Relaxed structures from a DFT study of the aqueous cleavage of the Ge-N bond of Ge(OH)3-NHGe(OH)3 (a cluster model of the oxidised surface of a nitride of Ge) by water; 3 further explicit waters

They can include metastable forms and fragments. Learned potentials proposed many of the starting structures.

The reactants' complex (2 Ge, 15 H, 1 N and 10 O atoms, singlet), relaxed in B3LYP-D4 in a continuum of water:
28
pbc="F F F"
O -0.732 -3.075 -1.823
Ge -0.494 -1.541 -0.945
O -1.402 -0.343 -1.922
O -1.269 -1.61 0.65
N 1.268 -1.11 -0.892
Ge 2.113 0.358 -0.201
O 3.84 0.014 0.047
O 2.178 1.766 -1.282
O 1.376 0.79 1.362
O -0.761 2.334 0.974
O -0.479 2.232 -1.799
O 0.419 -1.375 2.703
O -2.844 0.55 1.297
H -0.354 -3.834 -1.348
H -2.367 -0.422 -1.833
H -0.619 -1.615 1.411
H 1.789 -1.538 -1.661
H 3.989 -0.822 0.517
H 1.263 2.02 -1.561
H 0.572 1.384 1.249
H -1.539 1.747 1.134
H -0.726 2.431 -0.004
H -0.866 1.332 -1.935
H -0.853 2.799 -2.49
H 0.858 -0.583 2.299
H 1.113 -2.05 2.758
H -3.14 0.428 2.212
H -2.333 -0.268 1.082

The products' complex (2 Ge, 15 H, 1 N and 10 O atoms, singlet), relaxed in B3LYP-D4 in a continuum of water:
28
pbc="F F F"
O 2.013 -3.639 -1.147
Ge 1.378 -2.025 -0.726
O 0.853 -1.464 -2.324
O 0.013 -2.244 0.395
N 2.561 -0.807 -0.007
Ge -0.018 1.995 -0.704
O 0.77 3.129 -1.821
O -0.688 0.768 -1.779
O -1.411 2.734 0.143
O -0.212 -0.334 2.293
O -2.316 -0.968 -0.598
O 1.1 1.427 0.544
O -2.71 0.719 1.566
H 2.338 -4.123 -0.37
H 0.363 -0.612 -2.242
H 2.919 -1.106 0.904
H 3.363 -0.654 -0.624
H 1.461 3.654 -1.385
H -1.358 0.162 -1.337
H -1.157 3.478 0.715
H -0.022 -1.563 1.127
H 0.282 0.366 1.814
H -2.596 -0.467 0.201
H -3.509 0.979 2.048
H 1.692 0.656 0.26
H -1.592 -1.552 -0.281
H -2.366 1.534 1.133
H -1.146 -0.044 2.206

An intermediate (2 Ge, 15 H, 1 N and 10 O atoms, singlet), relaxed in B3LYP-D4 in a continuum of water:
28
pbc="F F F"
O 2.156 -3.354 -1.296
Ge 1.156 -2.159 -0.42
O -0.526 -2.129 -0.758
O 1.695 -2.411 1.251
N 1.853 -0.411 -0.954
Ge 0.605 1.159 -0.894
O 0.877 1.299 0.88
O 1.646 2.146 -1.955
O -0.76 0.326 -1.662
O 0.153 -0.68 2.677
O -2.65 1.64 0.695
O -0.712 2.783 -0.631
O -2.087 -1.035 1.081
H 1.874 -3.456 -2.22
H -0.746 -0.652 -1.416
H 2.687 -0.198 -0.391
H 2.189 -0.497 -1.921
H 0.508 2.121 1.241
H 1.337 3.061 -2.047
H -2.841 -1.616 1.261
H 1.16 -1.841 1.867
H 0.46 0.069 2.118
H -2.76 1.994 1.591
H -2.448 0.677 0.818
H -1.062 3.142 -1.464
H -1.509 2.407 -0.124
H -1.529 -1.503 0.385
H -0.727 -0.883 2.286

An intermediate (2 Ge, 15 H, 1 N and 10 O atoms, singlet), relaxed in B3LYP-D4 in a continuum of water:
28
pbc="F F F"
O -3.008 1.351 1.208
Ge -1.282 1.026 1.437
O -0.972 -0.466 2.345
O -0.613 2.412 2.289
N -0.524 0.797 -0.286
Ge -0.92 -1.012 -1.265
O -0.034 -1.777 0.138
O -1.233 -2.562 -2.214
O 0.065 -0.298 -2.607
O 2.384 -0.421 0.787
O -2.65 -0.549 -0.97
O 2.014 1.781 2.381
O 2.639 0.423 -1.851
H -3.324 0.757 0.496
H -0.632 -1.151 1.72
H 0.368 2.261 2.404
H -0.865 1.551 -0.893
H 0.025 -2.741 0.032
H -1.8 -3.181 -1.729
H 0.091 -0.906 -3.365
H 2.57 -0.1 -0.127
H 1.587 -0.981 0.672
H -3.259 -1.208 -1.338
H 0.493 0.924 -0.227
H 2.318 1.514 3.262
H 2.124 0.972 1.815
H 1.735 0.197 -2.175
H 2.703 1.386 -1.941

An intermediate (2 Ge, 15 H, 1 N and 10 O atoms, singlet), relaxed in B3LYP-D4 in a continuum of water:
28
pbc="F F F"
O 2.392 -3.741 -0.873
Ge 1.301 -2.467 -0.299
O -0.35 -2.72 -0.855
O 1.561 -2.475 1.44
N 1.799 -0.76 -1.008
Ge 0.383 0.737 -1.019
O 1.124 1.371 0.507
O 1.107 1.354 -2.543
O -1.036 -0.243 -0.989
O 0.293 -0.387 2.523
O -2.617 2.439 0.919
O -0.869 2.503 -1.055
O -2.208 -0.21 1.332
H 2.266 -3.942 -1.815
H -0.743 -1.777 -0.959
H 2.636 -0.418 -0.52
H 2.086 -0.899 -1.985
H 0.75 2.23 0.758
H 0.59 2.084 -2.919
H -1.789 -0.27 0.408
H 1.068 -1.728 1.893
H 0.665 0.292 1.917
H -2.322 2.944 1.692
H -2.558 1.485 1.188
H -0.407 3.358 -1.032
H -1.536 2.522 -0.298
H -2.935 -0.85 1.349
H -0.65 -0.433 2.242
